Relaxed structures: P6/mmm ScB2(0001) on P63mc AlN(0001)A

4 cells of ScB2(0001) on 4 of AlN(0001)A, with [2-1-10] along [11-20]; the film is strained by −1.3% and −1.3% in the plane and +0.5% along its normal. The learned potential PET-MAD placed the film on the substrate, for up to three pairs of terminations. DFT then relaxed up to 6 Å on each side of the interface, with the rest of the substrate held and the rest of the film rigid, and the same atoms of each slab alone.

The interface (36 Al, 32 B, 36 N and 16 Sc atoms), relaxed in r2SCAN+rVV10:
120
Lattice="6.2031 0 0 -3.1016 5.3721 0 0 0 50.4" pbc="T T F"
N 1.55 0.866 7.52
N -0.026 3.592 7.519
N 3.122 3.594 7.517
Al -1.552 4.475 7.966
Al 0.213 1.912 8.053
Al 2.885 1.915 8.052
Al 1.548 4.227 8.052
N -0.023 1.776 9.907
N 3.123 1.777 9.906
N -1.551 4.476 9.935
N 1.55 4.501 9.906
Al 1.55 0.866 10.481
Al 4.651 0.894 10.507
Al -0.026 3.595 10.481
Al 3.126 3.595 10.481
N 1.551 0.895 12.378
N 4.652 0.895 12.378
N 0 3.581 12.378
N 3.102 3.581 12.378
Al 0 1.791 12.966
Al 3.102 1.791 12.966
Al -1.551 4.477 12.966
Al 1.551 4.477 12.966
N 0 1.791 14.864
N 3.102 1.791 14.864
N -1.551 4.477 14.864
N 1.551 4.477 14.864
Al 1.551 0.895 15.452
Al 4.652 0.895 15.452
Al 0 3.581 15.452
Al 3.102 3.581 15.452
N 1.551 0.895 17.35
N 4.652 0.895 17.35
N 0 3.581 17.35
N 3.102 3.581 17.35
Al 0 1.791 17.938
Al 3.102 1.791 17.938
Al -1.551 4.477 17.938
Al 1.551 4.477 17.938
N 0 1.791 19.836
N 3.102 1.791 19.836
N -1.551 4.477 19.836
N 1.551 4.477 19.836
Al 1.551 0.895 20.424
Al 4.652 0.895 20.424
Al 0 3.581 20.424
Al 3.102 3.581 20.424
N 1.551 0.895 22.322
N 4.652 0.895 22.322
N 0 3.581 22.322
N 3.102 3.581 22.322
Al 0 1.791 22.91
Al 3.102 1.791 22.91
Al -1.551 4.477 22.91
Al 1.551 4.477 22.91
N 0 1.791 24.815
N 3.102 1.797 24.811
N -1.556 4.473 24.81
N 1.557 4.473 24.81
Al 1.557 0.891 25.386
Al 4.646 0.891 25.386
Al 0 3.589 25.386
Al 3.102 3.581 25.42
N 1.559 0.89 27.278
N 4.643 0.889 27.279
N 0.001 3.592 27.279
N 3.103 3.581 27.358
Al 0 1.79 27.8
Al 3.101 1.763 27.934
Al -1.527 4.49 27.934
Al 1.53 4.488 27.932
N -0.006 1.793 29.625
Sc 1.541 0.9 30.568
Sc 4.652 0.899 30.569
Sc -0.004 3.578 30.569
Sc 3.1 3.582 30.595
B -0.003 0.004 32.369
B 3.099 0.001 32.366
B -0.002 1.791 32.44
B 3.099 1.794 32.355
B -1.55 2.685 32.372
B 1.545 2.685 32.369
B -1.555 4.477 32.355
B 1.548 4.477 32.358
Sc 1.553 0.894 34.136
Sc 4.645 0.895 34.136
Sc -0.004 3.587 34.136
Sc 3.1 3.582 34.122
B 3.099 0.001 35.906
B 6.2 0.001 35.906
B -0.003 1.791 35.906
B 3.099 1.791 35.906
B 1.548 2.687 35.906
B 4.65 2.687 35.906
B -1.553 4.478 35.906
B 1.548 4.478 35.906
Sc 1.548 0.896 37.679
Sc 4.65 0.896 37.679
Sc -0.003 3.582 37.679
Sc 3.099 3.582 37.679
B -0.001 1.787 39.442
B 3.1 1.787 39.442
B 1.548 2.684 39.442
B 4.65 2.684 39.442
B -1.552 4.473 39.442
B 1.549 4.473 39.442
B -0.003 5.37 39.442
B 3.099 5.37 39.442
Sc 1.546 0.892 41.254
Sc 4.648 0.892 41.254
Sc -0.005 3.578 41.254
Sc 3.097 3.578 41.254
B -0.006 1.786 42.904
B 3.095 1.786 42.904
B 1.547 2.682 42.904
B 4.649 2.682 42.904
B -1.557 4.472 42.904
B 1.545 4.472 42.904
B -0.004 5.368 42.904
B 3.098 5.368 42.904

The strained slab of P6/mmm ScB2(0001) alone (32 B and 16 Sc atoms), relaxed in r2SCAN+rVV10:
48
Lattice="6.2031 0 0 -3.1016 5.3721 0 0 0 25.6" pbc="T T F"
Sc 1.55 0.895 6.659
Sc 4.652 0.895 6.659
Sc -0.001 3.581 6.659
Sc 3.101 3.581 6.659
B 3.1 0 8.39
B 6.202 0 8.39
B -0.001 1.79 8.389
B 3.101 1.79 8.39
B 1.55 2.686 8.39
B 4.651 2.686 8.39
B -1.551 4.476 8.39
B 1.55 4.476 8.39
Sc 1.55 0.895 10.176
Sc 4.651 0.895 10.176
Sc -0.001 3.581 10.176
Sc 3.1 3.581 10.176
B -0.001 1.79 11.937
B 3.101 1.79 11.937
B 1.55 2.685 11.937
B 4.652 2.685 11.937
B -1.551 4.476 11.937
B 1.55 4.476 11.937
B -0.001 5.371 11.937
B 3.101 5.371 11.937
Sc 1.55 0.895 13.711
Sc 4.652 0.895 13.711
Sc -0.001 3.581 13.711
Sc 3.101 3.581 13.711
B 0.001 1.786 15.474
B 3.102 1.786 15.474
B 1.55 2.682 15.473
B 4.652 2.682 15.473
B -1.55 4.472 15.474
B 1.551 4.472 15.474
B 0 5.368 15.473
B 3.101 5.368 15.473
Sc 1.548 0.891 17.285
Sc 4.65 0.891 17.285
Sc -0.002 3.577 17.285
Sc 3.099 3.577 17.285
B -0.004 1.784 18.935
B 3.098 1.784 18.935
B 1.549 2.681 18.935
B 4.651 2.681 18.935
B -1.555 4.47 18.935
B 1.547 4.47 18.935
B -0.002 5.367 18.935
B 3.1 5.367 18.935

The interface (36 Al, 32 B, 36 N and 16 Sc atoms), relaxed in r2SCAN+rVV10:
120
Lattice="6.2031 0 0 -3.1016 5.3721 0 0 0 50.4" pbc="T T F"
N 1.55 0.866 7.683
N -0.026 3.592 7.682
N 3.122 3.594 7.679
Al -1.552 4.475 8.129
Al 0.213 1.912 8.216
Al 2.885 1.915 8.214
Al 1.548 4.227 8.214
N -0.023 1.776 10.07
N 3.123 1.777 10.069
N -1.551 4.476 10.098
N 1.55 4.501 10.069
Al 1.55 0.866 10.644
Al -0.026 3.595 10.644
Al 3.126 3.595 10.644
Al 4.651 0.894 10.67
N 1.551 0.895 12.541
N 4.652 0.895 12.541
N 0 3.581 12.541
N 3.102 3.581 12.541
Al 0 1.791 13.129
Al 3.102 1.791 13.129
Al -1.551 4.477 13.129
Al 1.551 4.477 13.129
N 0 1.791 15.027
N 3.102 1.791 15.027
N -1.551 4.477 15.027
N 1.551 4.477 15.027
Al 1.551 0.895 15.615
Al 4.652 0.895 15.615
Al 0 3.581 15.615
Al 3.102 3.581 15.615
N 1.551 0.895 17.513
N 4.652 0.895 17.513
N 0 3.581 17.513
N 3.102 3.581 17.513
Al 0 1.791 18.101
Al 3.102 1.791 18.101
Al -1.551 4.477 18.101
Al 1.551 4.477 18.101
N 0 1.791 19.999
N 3.102 1.791 19.999
N -1.551 4.477 19.999
N 1.551 4.477 19.999
Al 1.551 0.895 20.587
Al 4.652 0.895 20.587
Al 0 3.581 20.587
Al 3.102 3.581 20.587
N 1.551 0.895 22.485
N 4.652 0.895 22.485
N 0 3.581 22.485
N 3.102 3.581 22.485
Al 0 1.791 23.073
Al 3.102 1.791 23.073
Al -1.551 4.477 23.073
Al 1.551 4.477 23.073
N 0.006 1.794 24.996
N 3.111 1.796 24.969
N -1.561 4.471 24.956
N 1.56 4.483 24.969
Al 1.576 0.879 25.539
Al -0.002 3.611 25.54
Al 4.646 0.892 25.566
Al 3.101 3.581 25.587
N 1.595 0.868 27.42
N -0.003 3.632 27.421
N 4.669 0.906 27.486
N 3.093 3.577 27.499
Al 0.053 1.82 27.825
Al 3.11 1.777 28.115
Al -1.549 4.478 28.127
Al 1.542 4.492 28.113
N 0.422 2.032 29.64
B 1.531 2.675 30.238
B 2.935 1.624 30.381
B -1.788 4.345 30.403
B 1.319 4.419 30.379
B -0.252 5.231 30.351
B -0.532 1.495 30.486
B 4.311 2.603 30.511
B 2.852 5.128 30.508
Sc 1.315 0.759 32.125
Sc -0.24 3.456 32.128
Sc 4.393 0.752 32.172
Sc 2.829 3.429 32.186
B -0.25 1.651 33.914
B 2.847 1.652 33.935
B 1.292 2.543 33.913
B 4.402 2.547 33.933
B -1.802 4.337 33.92
B 1.297 4.336 33.935
B -0.258 5.229 33.91
B 2.851 5.232 33.931
Sc 1.297 0.755 35.69
Sc 4.399 0.755 35.69
Sc -0.254 3.441 35.69
Sc 2.848 3.441 35.69
B -0.253 1.65 37.464
B 2.848 1.65 37.464
B 1.297 2.546 37.464
B 4.399 2.546 37.464
B -1.804 4.336 37.464
B 1.297 4.336 37.464
B -0.254 5.232 37.464
B 2.848 5.232 37.464
Sc 1.297 0.757 39.223
Sc 4.398 0.757 39.223
Sc -0.254 3.443 39.223
Sc 2.848 3.443 39.223
B -0.256 1.649 41.014
B 2.845 1.649 41.014
B 1.294 2.545 41.015
B 4.395 2.545 41.015
B -1.807 4.335 41.014
B 1.294 4.335 41.014
B -0.257 5.231 41.015
B 2.844 5.231 41.015
Sc 1.291 0.759 42.736
Sc 4.393 0.759 42.736
Sc -0.26 3.445 42.736
Sc 2.842 3.445 42.736

The strained slab of P6/mmm ScB2(0001) alone (32 B and 16 Sc atoms), relaxed in r2SCAN+rVV10:
48
Lattice="6.2031 0 0 -3.1016 5.3721 0 0 0 25.6" pbc="T T F"
B -0.246 1.665 6.698
B 2.856 1.665 6.698
B 1.318 2.553 6.698
B 4.419 2.553 6.698
B -1.797 4.351 6.698
B 1.305 4.35 6.698
B -0.233 5.239 6.697
B 2.868 5.239 6.698
Sc 1.311 0.766 8.306
Sc 4.413 0.766 8.306
Sc -0.24 3.452 8.306
Sc 2.862 3.452 8.306
B -0.24 1.661 10.132
B 2.861 1.662 10.132
B 1.312 2.556 10.132
B 4.413 2.556 10.132
B -1.791 4.348 10.132
B 1.311 4.348 10.132
B -0.239 5.242 10.132
B 2.863 5.242 10.132
Sc 1.311 0.766 11.89
Sc 4.413 0.766 11.89
Sc -0.239 3.452 11.89
Sc 2.862 3.452 11.89
B -0.239 1.661 13.664
B 2.862 1.661 13.664
B 1.311 2.557 13.664
B 4.413 2.557 13.664
B -1.79 4.347 13.664
B 1.311 4.347 13.664
B -0.239 5.243 13.664
B 2.862 5.243 13.664
Sc 1.311 0.768 15.423
Sc 4.412 0.768 15.423
Sc -0.24 3.454 15.423
Sc 2.862 3.454 15.423
B -0.242 1.66 17.214
B 2.859 1.66 17.214
B 1.308 2.557 17.215
B 4.409 2.557 17.215
B -1.793 4.346 17.214
B 1.309 4.346 17.214
B -0.243 5.242 17.215
B 2.858 5.242 17.215
Sc 1.305 0.77 18.936
Sc 4.407 0.77 18.936
Sc -0.246 3.456 18.936
Sc 2.856 3.456 18.936

The interface (36 Al, 32 B, 36 N and 16 Sc atoms), relaxed in r2SCAN+rVV10:
120
Lattice="6.2031 0 0 -3.1016 5.3721 0 0 0 50.4" pbc="T T F"
Al -1.546 2.681 7.524
N 4.655 1.018 8.368
N -0.107 3.517 8.369
N 3.211 3.513 8.371
N 1.551 0.893 8.607
Al 1.553 4.474 8.771
Al 0.09 1.737 9.127
Al 3.015 1.736 9.127
Al -1.551 4.574 9.126
N 1.552 4.478 10.786
N -0.014 1.797 10.99
N 3.109 1.798 10.991
N -1.55 4.465 10.988
Al 1.548 0.896 11.542
Al 4.65 0.883 11.526
Al 0.013 3.588 11.525
Al 3.09 3.588 11.526
N 1.551 0.895 13.42
N 4.652 0.895 13.42
N 0 3.581 13.42
N 3.102 3.581 13.42
Al 0 1.791 14.008
Al 3.102 1.791 14.008
Al -1.551 4.477 14.008
Al 1.551 4.477 14.008
N 0 1.791 15.906
N 3.102 1.791 15.906
N -1.551 4.477 15.906
N 1.551 4.477 15.906
Al 1.551 0.895 16.494
Al 4.652 0.895 16.494
Al 0 3.581 16.494
Al 3.102 3.581 16.494
N 1.551 0.895 18.391
N 4.652 0.895 18.391
N 0 3.581 18.391
N 3.102 3.581 18.391
Al 0 1.791 18.98
Al 3.102 1.791 18.98
Al -1.551 4.477 18.98
Al 1.551 4.477 18.98
N 0 1.791 20.877
N 3.102 1.791 20.877
N -1.551 4.477 20.877
N 1.551 4.477 20.877
Al 1.551 0.895 21.466
Al 4.652 0.895 21.466
Al 0 3.581 21.466
Al 3.102 3.581 21.466
N 1.551 0.895 23.363
N 4.652 0.895 23.363
N 0 3.581 23.363
N 3.102 3.581 23.363
Al -0.011 1.797 23.954
Al 3.113 1.797 23.953
Al -1.551 4.464 23.953
Al 1.551 4.477 23.951
N 1.551 4.477 25.831
N -0.015 1.8 25.854
N 3.118 1.8 25.854
N -1.551 4.458 25.854
Al 1.551 0.895 26.308
Al 4.653 0.855 26.49
Al 0.035 3.602 26.49
Al 3.067 3.602 26.489
N 1.552 0.895 28.178
N 4.653 0.903 28.376
N -0.006 3.578 28.376
N 3.106 3.579 28.374
Al 0.012 1.784 28.615
Al 3.091 1.785 28.614
Al -1.551 4.489 28.615
Sc 4.651 0.879 30.67
Sc 0.014 3.591 30.67
Sc 3.08 3.594 30.665
Sc 1.55 0.896 30.864
B 1.55 4.477 32.441
B 3.102 0 32.508
B -0.009 1.796 32.508
B 3.107 1.797 32.507
B 1.55 2.689 32.507
B 4.65 2.688 32.451
B -1.554 4.469 32.507
B 3.098 5.371 32.507
Sc 4.651 0.896 34.244
Sc -0.002 3.582 34.244
Sc 3.1 3.582 34.247
Sc 1.55 0.896 34.257
B 3.1 0.001 36.032
B 6.202 0.001 36.032
B -0.001 1.792 36.032
B 3.1 1.792 36.032
B 1.549 2.687 36.032
B 4.651 2.687 36.032
B -1.552 4.478 36.032
B 1.549 4.478 36.032
Sc 1.549 0.896 37.806
Sc 4.651 0.896 37.806
Sc -0.001 3.582 37.806
Sc 3.1 3.582 37.806
B 0 1.788 39.569
B 3.101 1.788 39.569
B 1.549 2.684 39.569
B 4.651 2.684 39.569
B -1.551 4.474 39.569
B 1.55 4.474 39.569
B -0.001 5.37 39.569
B 3.1 5.37 39.569
Sc 1.547 0.892 41.381
Sc 4.649 0.892 41.381
Sc -0.003 3.578 41.381
Sc 3.098 3.578 41.381
B -0.005 1.786 43.031
B 3.097 1.786 43.031
B 1.548 2.682 43.031
B 4.65 2.682 43.031
B -1.556 4.472 43.031
B 1.546 4.472 43.031
B -0.003 5.368 43.031
B 3.099 5.368 43.031
